Relaxed structures from a DFT study of the 180° domain wall on (10-10) in wurtzite Al0.667Sc0.167Ga0.167N

They can include metastable forms and reference structures, such as a clean host or a free molecule. Learned potentials proposed many of the starting structures, and made any amorphous part.

The alloy with the wall at one place (Al72Ga18N108Sc18), relaxed in r2SCAN+rVV10:
216
Lattice="10.094 0 0.0009 0 9.568 -0.0049 0.0016 1.5836 24.9186" pbc="T T T"
N 2.728 5.431 0.882
Al 4.704 5.489 0.902
N 7.79 5.483 0.893
Sc 9.908 5.468 0.924
Al 4.786 8.719 0.924
N 7.83 8.66 0.941
N 2.796 2.274 1
Al 4.715 2.281 0.986
N 7.851 2.334 1.002
Al 9.771 2.261 1.007
Al 9.747 8.718 1.01
N 2.885 8.798 1.051
N 5.325 7.078 1.689
N 5.308 0.722 1.847
N 5.31 3.912 1.818
Al 7.228 3.924 1.812
Al 7.245 7.061 1.775
N 0.275 0.703 1.881
Al 2.186 0.724 1.874
Ga 7.239 0.71 1.856
Ga 2.197 3.865 1.876
N 0.263 3.751 1.954
Sc 2.259 7.124 1.965
N 0.196 7.206 1.953
Al 4.723 0.711 3.647
N 7.828 3.944 3.627
N 2.828 0.632 3.65
N 7.87 0.697 3.71
Al 9.756 0.73 3.704
Al 4.746 3.931 3.671
Al 9.727 3.872 3.718
N 2.867 4.08 3.684
Sc 4.87 7.054 3.713
N 7.75 7.052 3.657
Al 9.695 7.089 3.728
N 2.811 7.073 3.94
N 5.204 2.319 4.548
N 5.431 8.816 4.532
N 0.194 2.306 4.63
Sc 2.274 2.339 4.64
Ga 7.212 2.337 4.57
N 0.233 5.473 4.596
Al 7.275 5.451 4.638
N 0.165 8.699 4.601
Al 7.293 8.679 4.574
N 5.4 5.334 4.733
Al 2.166 5.509 4.689
Ga 2.133 8.701 4.68
Al 9.769 2.368 6.445
N 7.892 2.453 6.376
N 7.876 5.513 6.441
Al 9.768 5.474 6.43
N 7.835 8.523 6.38
Al 9.745 8.637 6.41
Ga 4.685 2.361 6.469
Al 4.697 5.425 6.485
N 2.776 5.458 6.494
Sc 4.745 8.69 6.451
N 2.654 8.732 6.566
N 2.716 2.304 6.653
N 0.303 7.067 7.21
N 5.377 0.818 7.334
N 0.11 0.709 7.353
Sc 7.42 0.732 7.38
N 0.261 3.92 7.402
Al 2.17 3.925 7.448
Ga 7.226 3.944 7.394
N 5.315 6.93 7.419
Al 7.22 7.023 7.359
Al 2.18 7.068 7.353
Al 2.067 0.717 7.459
N 5.268 3.926 7.457
Sc 4.737 0.768 9.247
N 2.778 3.923 9.235
Al 9.766 3.9 9.238
Al 4.677 7.02 9.201
N 2.709 7.072 9.199
N 7.767 7.103 9.179
Sc 9.834 7.08 9.203
N 2.628 0.719 9.264
Ga 9.735 0.739 9.302
Al 4.686 3.94 9.265
N 7.867 3.89 9.254
N 7.767 0.725 9.433
N 5.355 8.551 10.031
Al 2.132 2.357 10.106
Al 7.229 8.635 10.146
Al 2.155 8.67 10.139
N 0.239 2.353 10.159
Al 7.248 2.364 10.209
N 5.378 2.475 10.205
N 0.311 5.388 10.198
Al 2.201 5.475 10.165
N 5.216 5.499 10.195
Ga 7.19 5.503 10.155
N 0.265 8.762 10.266
N 2.762 2.459 11.858
N 2.755 8.536 11.901
Al 9.747 2.308 11.982
Ga 4.69 2.412 12.005
N 7.839 2.363 12.017
N 2.785 5.508 11.989
Al 4.683 5.472 12.037
N 7.862 5.498 12.014
Al 9.759 5.487 11.976
Sc 4.803 8.588 11.999
N 7.766 8.613 11.991
Al 9.717 8.707 12.047
N 0.278 3.898 12.739
Al 2.191 3.933 12.807
Al 2.152 7.058 12.84
Al 7.224 3.94 12.866
N 5.309 3.954 12.928
Al 7.258 7.032 12.935
N 0.22 7.096 12.852
N 0.163 10.301 12.939
Sc 2.316 10.298 12.863
Ga 7.222 10.287 12.868
N 5.353 6.916 12.996
N 5.149 10.373 12.971
N 2.397 3.813 14.699
N 7.343 3.955 14.738
N 2.276 7.129 14.746
Sc 0.269 3.849 14.765
Al 5.389 3.9 14.812
Al 0.343 7.149 14.758
N 7.323 7.132 14.835
N 7.237 10.122 14.784
Al 5.343 10.247 14.843
Al 0.362 10.251 14.844
Al 5.415 7.07 14.859
N 2.297 10.284 14.912
Ga 2.898 5.469 15.604
N 9.826 5.622 15.575
Al 2.905 2.292 15.727
N 4.859 2.294 15.745
N 4.862 5.479 15.695
Ga 7.911 5.528 15.681
Al 2.87 8.68 15.681
N 4.773 8.653 15.717
Al 7.94 8.659 15.693
N 9.836 8.686 15.672
Sc 7.811 2.241 15.764
N 9.872 2.153 15.826
N 2.296 5.348 17.437
N 2.227 8.763 17.442
Sc 0.232 5.439 17.534
Al 0.337 8.738 17.497
Al 5.425 8.696 17.529
N 7.328 8.738 17.512
Al 0.37 2.21 17.607
N 2.296 2.271 17.557
Al 5.362 2.253 17.606
Ga 5.442 5.449 17.566
N 7.433 5.407 17.603
N 7.234 2.255 17.745
N 4.765 3.83 18.438
Al 2.862 3.861 18.408
Sc 2.863 7.062 18.42
N 9.872 7.217 18.418
Al 2.859 10.235 18.421
N 9.79 3.696 18.546
Al 7.916 3.8 18.543
N 4.958 7.124 18.457
Ga 7.906 7.124 18.465
N 4.777 10.231 18.48
N 9.827 10.24 18.494
Al 7.92 10.251 18.522
N 2.221 3.985 20.176
N 2.23 10.105 20.21
Al 0.331 3.808 20.308
Ga 5.408 3.842 20.28
N 7.356 3.822 20.339
Al 5.427 7.085 20.289
Al 0.323 10.24 20.301
Al 5.412 10.233 20.303
N 7.318 10.241 20.326
Sc 0.264 7.095 20.4
N 2.325 7.051 20.394
N 7.362 7.103 20.362
N 4.758 5.494 21.061
Al 7.945 2.243 21.232
Sc 2.809 2.285 21.175
Ga 7.941 5.429 21.246
Al 2.862 5.454 21.165
Al 2.905 8.624 21.187
N 4.833 8.658 21.227
N 4.888 2.223 21.259
N 9.887 2.247 21.252
N 9.87 5.288 21.286
Al 7.888 8.708 21.266
N 9.747 8.83 21.307
N 2.187 8.578 22.925
N 2.322 5.376 23.021
Al 0.312 8.678 23.037
Al 5.45 2.235 23.087
N 7.369 2.233 23.059
Al 0.31 2.295 23.103
N 2.168 2.402 23.108
Al 0.383 5.395 23.059
Sc 5.317 5.437 23.053
N 7.369 5.487 23.096
Al 5.431 8.69 23.072
N 7.334 8.665 23.084
N 9.856 7.037 23.77
Ga 2.83 7.043 23.861
Al 7.932 7.069 23.916
N 4.774 3.714 24.03
Al 2.855 3.849 24.013
Ga 7.931 3.867 23.971
N 9.918 3.869 24.029
N 4.805 7.181 23.966
Sc 2.775 10.25 23.963
Al 7.939 10.234 23.967
N 9.913 10.247 24.017
N 4.9 10.25 23.951

The alloy with the wall at one place (Al72Ga18N108Sc18), relaxed in r2SCAN+rVV10:
216
Lattice="10.094 0 -0.0105 0 9.568 -0.0053 -0.0267 1.5826 24.909" pbc="T T T"
N 7.808 2.339 0.936
Al 9.739 2.366 0.922
N 7.906 5.374 0.917
N 2.611 8.598 0.905
Sc 9.968 8.654 0.869
N 7.837 8.758 0.852
Al 4.665 2.306 0.996
N 2.754 2.374 0.953
Al 4.619 5.51 1.024
Al 9.81 5.45 0.979
Al 4.597 8.668 0.984
N 2.72 5.49 1.108
Ga 2.172 0.735 1.79
N 5.203 0.694 1.82
Ga 7.175 0.722 1.805
N 0.257 0.853 1.765
N 5.304 3.907 1.836
Al 7.213 3.881 1.82
N 0.247 3.888 1.863
Al 2.139 3.906 1.871
N 5.152 7.101 1.887
Sc 7.256 7.086 1.85
N 0.249 6.939 2.001
Al 2.159 7.035 1.96
N 2.716 0.532 3.624
N 2.818 4.019 3.606
Ga 4.683 0.639 3.694
N 7.667 0.663 3.724
Sc 9.754 0.689 3.696
N 7.794 3.934 3.657
Al 9.722 3.928 3.675
Al 4.695 3.954 3.657
Al 4.658 7.047 3.723
Al 9.746 7.003 3.785
N 2.757 7.053 3.761
N 7.855 7.061 3.849
Sc 2.319 2.304 4.604
Ga 7.135 2.324 4.607
N 0.254 2.422 4.583
N 5.111 2.35 4.615
Al 2.163 5.457 4.604
N 5.314 5.482 4.609
Al 7.219 5.476 4.646
Al 2.15 8.616 4.606
N 5.312 8.594 4.58
N 0.24 5.443 4.673
N 0.267 8.525 4.711
Al 7.198 8.635 4.652
N 2.837 5.336 6.37
Al 4.722 5.435 6.432
Ga 4.697 8.655 6.417
N 2.767 8.779 6.359
Al 4.662 2.313 6.484
Sc 9.808 2.323 6.533
N 7.731 2.35 6.466
N 7.783 5.455 6.47
Al 9.707 5.492 6.472
N 7.792 8.621 6.457
Al 9.703 8.584 6.476
N 2.737 2.255 6.626
N 5.282 0.722 7.251
Ga 7.208 0.689 7.341
Sc 2.194 7.069 7.332
N 0.25 0.508 7.411
Al 2.142 0.642 7.39
Al 2.207 3.88 7.39
N 5.287 3.88 7.376
Al 7.174 3.903 7.377
N 0.108 7.043 7.431
N 5.271 7.021 7.386
Al 7.207 7.047 7.372
N 0.319 4.07 7.471
N 2.87 3.776 9.146
N 2.654 0.601 9.202
Al 9.718 0.609 9.173
Sc 4.722 0.697 9.243
N 7.81 0.703 9.222
Al 4.744 3.874 9.219
N 7.796 3.92 9.183
Al 9.694 3.966 9.189
N 7.785 7.028 9.202
Al 4.712 7.07 9.231
Al 9.682 7.053 9.254
N 2.839 7.207 9.26
N 0.098 2.291 9.869
Ga 2.088 2.244 9.992
Al 7.318 2.325 10.086
N 5.425 2.4 10.147
Sc 2.252 5.473 10.124
N 5.237 5.48 10.091
Al 7.199 5.47 10.095
Ga 7.244 8.642 10.128
N 0.119 5.484 10.191
N 0.175 8.637 10.165
N 5.279 8.553 10.19
Al 2.12 8.665 10.152
N 2.156 2.187 11.904
Sc 0.066 2.257 11.952
Al 5.482 2.306 11.998
N 7.494 2.295 12.019
Al 5.357 5.493 11.998
N 7.284 5.452 11.999
Al 0.291 5.537 12.086
N 2.193 5.583 12.13
Al 0.304 8.63 12.081
N 2.236 8.635 12.05
Al 5.369 8.65 12.056
N 7.274 8.694 12.087
N 4.835 3.865 12.774
Sc 2.749 3.828 12.943
Al 7.932 3.934 12.934
Al 2.854 7.095 12.941
N 4.767 7.076 12.91
Ga 7.891 7.064 12.917
N 9.821 7.084 12.947
Ga 2.853 10.266 12.879
N 4.845 10.299 12.891
N 9.836 4.013 13.008
N 9.751 10.104 13.006
Al 7.887 10.231 12.955
N 2.17 7.029 14.703
Al 5.388 7.107 14.719
N 7.28 10.33 14.741
N 2.181 10.404 14.716
Sc 5.359 3.847 14.753
Al 0.276 3.894 14.842
N 7.434 3.88 14.757
N 7.295 7.035 14.789
Al 0.296 7.069 14.769
Al 0.3 10.27 14.769
Al 5.378 10.268 14.752
N 2.182 3.835 14.948
N 4.713 5.59 15.554
N 4.845 8.686 15.582
Ga 7.911 8.701 15.65
Al 7.907 2.288 15.689
N 9.799 2.258 15.674
Ga 2.783 5.496 15.696
Al 7.931 5.466 15.675
N 9.837 5.516 15.692
Sc 2.769 8.699 15.712
N 9.914 8.673 15.713
N 4.701 2.15 15.771
Al 2.8 2.272 15.761
N 7.293 5.38 17.441
Al 0.304 2.27 17.491
N 7.242 2.312 17.489
Al 0.349 5.472 17.496
Sc 5.22 5.457 17.517
Ga 5.338 8.755 17.482
N 7.281 8.771 17.473
Al 5.331 2.222 17.559
N 2.205 2.256 17.564
N 2.288 5.469 17.622
Al 0.324 8.691 17.575
N 2.196 8.704 17.707
N 9.762 3.874 18.248
Al 7.859 3.862 18.373
N 9.943 7.056 18.411
N 4.672 7.203 18.396
N 4.711 3.71 18.514
Al 2.823 3.814 18.476
Al 2.778 7.109 18.505
Sc 7.866 7.071 18.462
Al 2.811 10.288 18.517
N 4.722 10.29 18.518
Ga 7.88 10.314 18.46
N 9.837 10.283 18.452
N 7.311 3.925 20.239
N 2.281 3.843 20.278
Al 5.342 3.809 20.295
Sc 0.213 3.89 20.252
Ga 0.347 7.1 20.318
N 7.221 10.231 20.313
Al 0.308 10.264 20.29
N 2.212 10.314 20.307
Al 5.317 10.304 20.334
N 2.348 7.079 20.371
Sc 5.214 7.127 20.356
N 7.29 7.091 20.445
N 9.788 2.19 21.236
Al 2.838 2.295 21.231
Ga 7.845 2.277 21.222
N 4.69 5.324 21.165
Al 2.817 5.398 21.196
Al 7.868 5.497 21.238
Al 7.872 8.689 21.231
N 9.776 8.707 21.161
Al 2.801 8.763 21.218
N 4.762 2.286 21.267
N 9.758 5.577 21.289
N 4.67 8.851 21.313
N 2.142 8.84 22.949
Al 0.304 2.293 23.028
N 2.204 5.319 22.981
Al 0.28 8.724 22.963
N 2.202 2.295 23.05
Al 5.321 2.266 23.103
N 7.221 2.306 23.084
Al 0.299 5.443 23.061
N 7.368 5.425 23.051
Sc 5.288 5.461 23.129
Ga 5.33 8.732 23.14
N 7.309 8.711 23.058
N 9.764 10.274 23.747
Al 7.876 3.857 23.946
N 9.798 3.872 23.918
Ga 7.929 7.063 23.908
Al 2.779 10.291 23.903
Al 7.878 10.307 23.897
N 4.701 3.747 24.044
Al 2.792 3.829 23.953
Sc 2.558 7.111 23.972
N 10.022 7.106 23.964
N 4.695 10.319 24.02
N 4.689 7.178 24.068

The alloy with the wall at one place (Al72Ga18N108Sc18), relaxed in r2SCAN+rVV10:
216
Lattice="10.094 0 0 0 9.568 0 -0.0527 1.5689 24.9098" pbc="T T T"
N 7.837 8.761 0.85
N 7.807 2.342 0.934
Al 9.738 2.369 0.931
N 7.906 5.377 0.916
N 2.611 8.602 0.908
Sc 9.969 8.658 0.879
Al 4.665 2.309 0.996
N 2.754 2.378 0.952
Al 4.617 5.512 1.022
Al 9.81 5.453 0.992
Al 4.597 8.671 0.984
N 2.719 5.492 1.11
Ga 2.172 0.74 1.792
N 5.202 0.698 1.82
Ga 7.174 0.725 1.801
N 0.258 0.857 1.763
N 5.303 3.91 1.834
Al 7.212 3.885 1.817
Sc 7.256 7.09 1.847
N 0.245 3.89 1.864
Al 2.136 3.907 1.871
N 5.152 7.102 1.883
N 0.248 6.944 2.001
Al 2.157 7.039 1.961
N 2.714 0.544 3.629
N 2.811 4.018 3.607
Ga 4.683 0.647 3.695
N 7.67 0.67 3.719
Sc 9.758 0.695 3.705
N 7.792 3.939 3.656
Al 9.722 3.929 3.69
Al 4.689 3.959 3.654
Al 4.657 7.05 3.718
Al 9.747 7.011 3.798
N 2.756 7.059 3.765
N 7.855 7.066 3.847
Sc 2.316 2.311 4.62
Ga 7.126 2.327 4.594
N 0.252 2.422 4.593
N 5.11 2.362 4.61
Al 2.155 5.459 4.602
N 5.306 5.487 4.61
Al 7.21 5.482 4.636
Al 2.148 8.624 4.605
N 5.32 8.595 4.566
Al 7.204 8.643 4.643
N 0.236 5.449 4.667
N 0.267 8.535 4.718
N 2.83 5.326 6.37
Al 4.712 5.436 6.44
Ga 4.7 8.649 6.398
N 2.783 8.788 6.354
Al 4.665 2.337 6.487
N 7.715 2.346 6.458
N 7.777 5.464 6.458
Al 9.689 5.494 6.476
N 7.809 8.635 6.452
Al 9.719 8.597 6.509
N 2.768 2.282 6.649
Sc 9.778 2.291 6.556
N 5.253 0.725 7.192
Ga 7.206 0.689 7.319
Al 7.195 3.909 7.349
Sc 2.216 7.072 7.315
Al 7.233 7.056 7.344
N 0.314 0.509 7.416
Al 2.217 0.659 7.379
Al 2.165 3.886 7.367
N 5.283 3.893 7.37
N 0.254 4.046 7.408
N 0.092 7.037 7.411
N 5.253 7.027 7.372
Sc 5.193 0.657 9.239
N 2.204 3.821 9.234
N 7.35 3.895 9.247
N 7.339 7.044 9.248
Al 0.381 0.628 9.274
N 2.377 0.618 9.278
N 7.303 0.706 9.267
Al 0.301 3.912 9.262
Al 5.428 3.919 9.279
Al 5.417 7.043 9.294
Al 0.259 7.08 9.304
N 2.153 7.186 9.33
N 9.787 2.26 9.933
Ga 2.88 2.287 10.134
Al 7.904 2.287 10.068
N 4.833 2.419 10.207
Sc 2.843 5.496 10.186
N 4.921 5.479 10.159
Al 7.911 5.468 10.152
N 9.828 5.475 10.211
Al 2.834 8.631 10.246
Ga 7.908 8.675 10.167
N 9.867 8.673 10.227
N 4.72 8.489 10.261
N 2.211 2.191 11.927
Sc 0.163 2.241 11.967
Al 5.469 2.305 11.971
N 7.438 2.29 11.968
N 7.33 5.448 11.979
Al 5.428 5.487 11.986
Al 5.36 8.63 12.026
N 7.248 8.685 12.021
Al 0.299 5.53 12.053
N 2.171 5.583 12.099
Al 0.336 8.631 12.06
N 2.248 8.633 12.054
N 4.868 3.877 12.795
Al 7.938 3.909 12.922
N 4.785 7.056 12.921
Ga 7.899 7.073 12.916
N 9.835 7.085 12.947
Al 7.869 10.23 12.926
Ga 2.875 10.258 12.92
N 4.862 10.284 12.894
Sc 2.771 3.856 12.972
N 9.851 3.993 13.007
Al 2.857 7.078 12.957
N 9.747 10.101 13.01
N 7.452 3.87 14.749
N 2.176 7.014 14.709
Al 5.393 7.097 14.721
Al 5.386 10.257 14.748
N 7.289 10.322 14.726
N 2.175 10.393 14.732
Sc 5.379 3.839 14.765
Al 0.275 3.885 14.839
N 7.302 7.031 14.783
Al 0.3 7.06 14.76
Al 0.292 10.258 14.769
N 2.182 3.828 14.959
N 4.718 5.582 15.564
N 4.85 8.678 15.584
Ga 7.915 8.696 15.646
N 9.803 2.249 15.686
Al 7.914 2.277 15.685
Ga 2.789 5.487 15.71
Al 7.94 5.459 15.668
N 9.842 5.509 15.698
Sc 2.775 8.688 15.719
N 9.917 8.662 15.722
N 4.703 2.137 15.771
Al 2.803 2.263 15.768
N 7.299 5.375 17.434
Al 0.307 2.264 17.491
N 7.244 2.305 17.483
Al 0.35 5.466 17.494
Sc 5.226 5.452 17.523
Ga 5.341 8.75 17.483
N 7.284 8.767 17.469
Al 5.332 2.214 17.559
N 2.208 2.252 17.569
N 2.288 5.464 17.629
Al 0.325 8.684 17.575
N 2.198 8.698 17.71
N 9.764 3.869 18.257
Al 7.862 3.856 18.369
N 9.944 7.051 18.421
N 4.674 7.199 18.398
N 4.713 3.703 18.514
Al 2.826 3.809 18.48
Al 2.78 7.105 18.51
Sc 7.868 7.066 18.459
Al 2.813 10.282 18.52
N 4.724 10.285 18.52
Ga 7.882 10.309 18.459
N 9.839 10.277 18.462
N 7.312 3.922 20.236
N 2.282 3.84 20.281
Al 5.344 3.805 20.295
Sc 0.214 3.887 20.251
Ga 0.348 7.097 20.318
N 7.222 10.228 20.312
Al 0.31 10.261 20.29
N 2.213 10.31 20.308
Al 5.318 10.302 20.334
N 2.348 7.076 20.374
Sc 5.216 7.125 20.358
N 7.292 7.089 20.443
N 9.789 2.188 21.245
Al 2.839 2.292 21.232
Ga 7.846 2.275 21.22
N 4.691 5.321 21.165
Al 2.818 5.395 21.197
Al 7.869 5.494 21.236
Al 7.873 8.687 21.23
N 9.777 8.704 21.172
Al 2.802 8.761 21.221
N 4.763 2.283 21.267
N 9.759 5.574 21.299
N 4.67 8.849 21.314
Al 0.305 2.293 23.027
N 2.204 5.318 22.981
N 7.369 5.425 23.049
Al 0.281 8.723 22.963
N 2.142 8.84 22.951
N 2.203 2.294 23.051
Al 5.321 2.266 23.103
N 7.221 2.306 23.082
Al 0.299 5.442 23.06
Sc 5.288 5.46 23.128
Ga 5.329 8.731 23.141
N 7.309 8.71 23.056
N 9.764 10.273 23.756
Al 7.876 3.857 23.944
N 9.798 3.872 23.928
Ga 7.93 7.062 23.907
Al 2.779 10.291 23.905
Al 7.878 10.307 23.895
N 4.701 3.747 24.044
Al 2.792 3.829 23.953
Sc 2.556 7.11 23.973
N 10.023 7.105 23.975
N 4.695 10.319 24.021
N 4.686 7.177 24.067

The alloy with the wall at one place (Al72Ga18N108Sc18), relaxed in r2SCAN+rVV10:
216
Lattice="10.094 0 0 0 9.568 0 -0.0527 1.5689 24.9098" pbc="T T T"
N 7.815 2.34 0.937
Al 9.746 2.368 0.933
N 7.913 5.376 0.918
N 2.619 8.599 0.91
Sc 9.976 8.654 0.881
N 7.845 8.758 0.854
Al 4.673 2.307 1
N 2.762 2.376 0.956
Al 4.626 5.511 1.027
Al 9.817 5.452 0.993
Al 4.605 8.669 0.988
N 2.727 5.492 1.113
Ga 2.179 0.736 1.794
N 5.211 0.696 1.823
Ga 7.182 0.723 1.806
N 0.264 0.854 1.765
N 5.311 3.908 1.839
Al 7.22 3.883 1.821
N 0.254 3.89 1.864
Al 2.146 3.907 1.874
N 5.16 7.102 1.89
Sc 7.264 7.087 1.855
N 0.254 6.94 2.008
Al 2.165 7.037 1.965
N 2.722 0.535 3.628
N 2.823 4.021 3.608
Ga 4.689 0.641 3.696
N 7.674 0.665 3.726
Sc 9.761 0.69 3.705
N 7.8 3.937 3.659
Al 9.728 3.93 3.685
Al 4.7 3.958 3.659
Al 4.664 7.048 3.724
Al 9.752 7.005 3.804
N 2.763 7.056 3.766
N 7.862 7.062 3.854
Sc 2.33 2.307 4.611
Ga 7.138 2.325 4.607
N 0.265 2.422 4.577
N 5.114 2.354 4.616
Al 2.168 5.458 4.608
N 5.319 5.485 4.612
Al 2.155 8.619 4.611
N 5.319 8.594 4.58
N 0.244 5.442 4.68
Al 7.226 5.478 4.652
N 0.272 8.53 4.719
Al 7.206 8.638 4.657
N 2.839 5.335 6.371
Al 4.725 5.438 6.432
Ga 4.7 8.657 6.412
N 2.769 8.787 6.364
Al 4.67 2.319 6.485
Sc 9.809 2.324 6.531
N 7.736 2.354 6.463
N 7.788 5.456 6.477
Al 9.712 5.489 6.492
N 7.801 8.622 6.462
Al 9.709 8.591 6.497
N 2.745 2.262 6.637
N 5.299 0.724 7.233
Ga 7.227 0.693 7.349
Sc 2.208 7.071 7.338
N 0.245 0.523 7.428
Al 2.14 0.649 7.399
Al 2.208 3.887 7.403
N 5.293 3.888 7.376
Al 7.183 3.902 7.387
N 0.119 7.043 7.431
N 5.271 7.025 7.39
Al 7.211 7.049 7.379
N 0.313 4.057 7.486
N 2.658 0.596 9.202
Al 9.738 0.63 9.213
Sc 4.727 0.669 9.205
N 7.807 0.719 9.236
N 2.866 3.822 9.158
Al 4.744 3.897 9.21
N 7.79 3.893 9.197
Al 9.699 3.936 9.218
N 7.782 7.033 9.203
Al 4.726 7.059 9.238
Al 9.681 7.058 9.252
N 2.843 7.193 9.267
N 0.188 2.291 9.963
Ga 2.147 2.254 10.035
Al 7.229 2.321 10.117
N 5.352 2.386 10.142
N 5.287 5.483 10.118
Al 7.21 5.466 10.12
N 0.1 5.481 10.197
Sc 2.191 5.485 10.157
N 5.29 8.546 10.23
N 0.206 8.634 10.176
Ga 7.217 8.644 10.153
Al 2.13 8.662 10.179
N 2.81 2.189 11.866
Al 4.722 2.258 11.906
N 7.787 5.43 11.949
N 7.708 2.301 11.957
Sc 9.785 2.31 11.991
Al 4.737 5.549 11.954
Al 9.696 5.493 12.032
N 2.767 8.625 11.993
Al 4.676 8.642 12.018
Al 9.72 8.636 11.999
N 7.842 8.712 12.001
N 2.876 5.627 12.057
N 5.197 3.886 12.741
Al 7.169 3.878 12.829
Ga 7.259 7.076 12.846
N 5.268 10.261 12.849
Al 7.199 10.279 12.837
N 0.178 7.074 12.866
Al 2.122 7.088 12.881
N 5.289 7.094 12.879
N 0.192 10.141 12.936
Ga 2.182 10.237 12.859
Sc 2.379 3.891 12.966
N 0.27 4.014 12.986
N 7.353 3.873 14.721
N 2.146 7.004 14.744
N 7.319 10.325 14.729
Sc 5.238 3.848 14.792
N 7.354 7.037 14.808
Al 0.258 7.058 14.779
Al 5.424 7.115 14.758
Al 0.307 10.272 14.806
Al 5.39 10.258 14.774
N 2.202 10.396 14.794
Al 0.337 3.892 14.866
N 2.282 3.829 15.024
Al 7.898 2.302 15.65
Al 7.924 5.435 15.64
N 4.723 5.629 15.588
N 4.867 8.682 15.594
Ga 7.925 8.711 15.636
N 9.8 2.277 15.677
Ga 2.808 5.519 15.739
N 9.83 5.487 15.692
Sc 2.798 8.672 15.709
N 9.907 8.674 15.716
N 4.72 2.115 15.802
Al 2.836 2.245 15.809
N 7.314 5.375 17.429
Al 0.309 2.271 17.496
N 7.261 2.311 17.478
Al 0.349 5.469 17.498
Sc 5.247 5.46 17.54
Ga 5.351 8.756 17.497
N 7.291 8.774 17.467
Al 5.356 2.214 17.577
N 2.209 2.252 17.591
N 2.285 5.472 17.646
Al 0.337 8.689 17.57
N 2.209 8.7 17.706
N 9.772 3.873 18.264
Al 7.871 3.859 18.369
Sc 7.875 7.071 18.45
N 9.95 7.058 18.416
N 4.683 7.204 18.409
N 4.721 3.706 18.516
Al 2.831 3.814 18.488
Al 2.786 7.11 18.518
Al 2.821 10.281 18.527
N 4.732 10.287 18.532
Ga 7.892 10.313 18.454
N 9.848 10.28 18.46
N 7.319 3.924 20.237
N 2.291 3.843 20.289
Al 5.352 3.808 20.3
Sc 0.224 3.89 20.256
Ga 0.354 7.1 20.317
N 7.232 10.231 20.312
Al 0.318 10.263 20.291
N 2.221 10.31 20.315
Al 5.328 10.303 20.343
N 2.354 7.08 20.38
Sc 5.227 7.129 20.366
N 7.303 7.091 20.439
N 9.797 2.189 21.247
Al 2.847 2.293 21.237
Ga 7.854 2.277 21.222
N 4.699 5.324 21.169
Al 2.826 5.399 21.203
Al 7.877 5.497 21.236
Al 7.882 8.689 21.229
N 9.785 8.706 21.172
Al 2.81 8.762 21.227
N 4.771 2.286 21.273
N 9.767 5.577 21.3
N 4.678 8.851 21.322
Al 0.312 2.293 23.03
N 2.212 5.319 22.986
N 7.377 5.425 23.05
Al 0.288 8.724 22.965
N 2.15 8.841 22.956
N 2.21 2.295 23.056
Al 5.33 2.267 23.108
N 7.229 2.306 23.085
Al 0.307 5.444 23.062
Sc 5.296 5.461 23.133
Ga 5.339 8.732 23.147
N 7.318 8.71 23.057
N 9.771 10.274 23.759
Al 7.884 3.857 23.946
N 9.806 3.873 23.93
Ga 7.938 7.063 23.909
Al 2.787 10.292 23.909
Al 7.886 10.307 23.898
N 4.709 3.747 24.048
Al 2.8 3.829 23.958
Sc 2.565 7.111 23.977
N 10.03 7.106 23.977
N 4.703 10.32 24.026
N 4.696 7.177 24.072
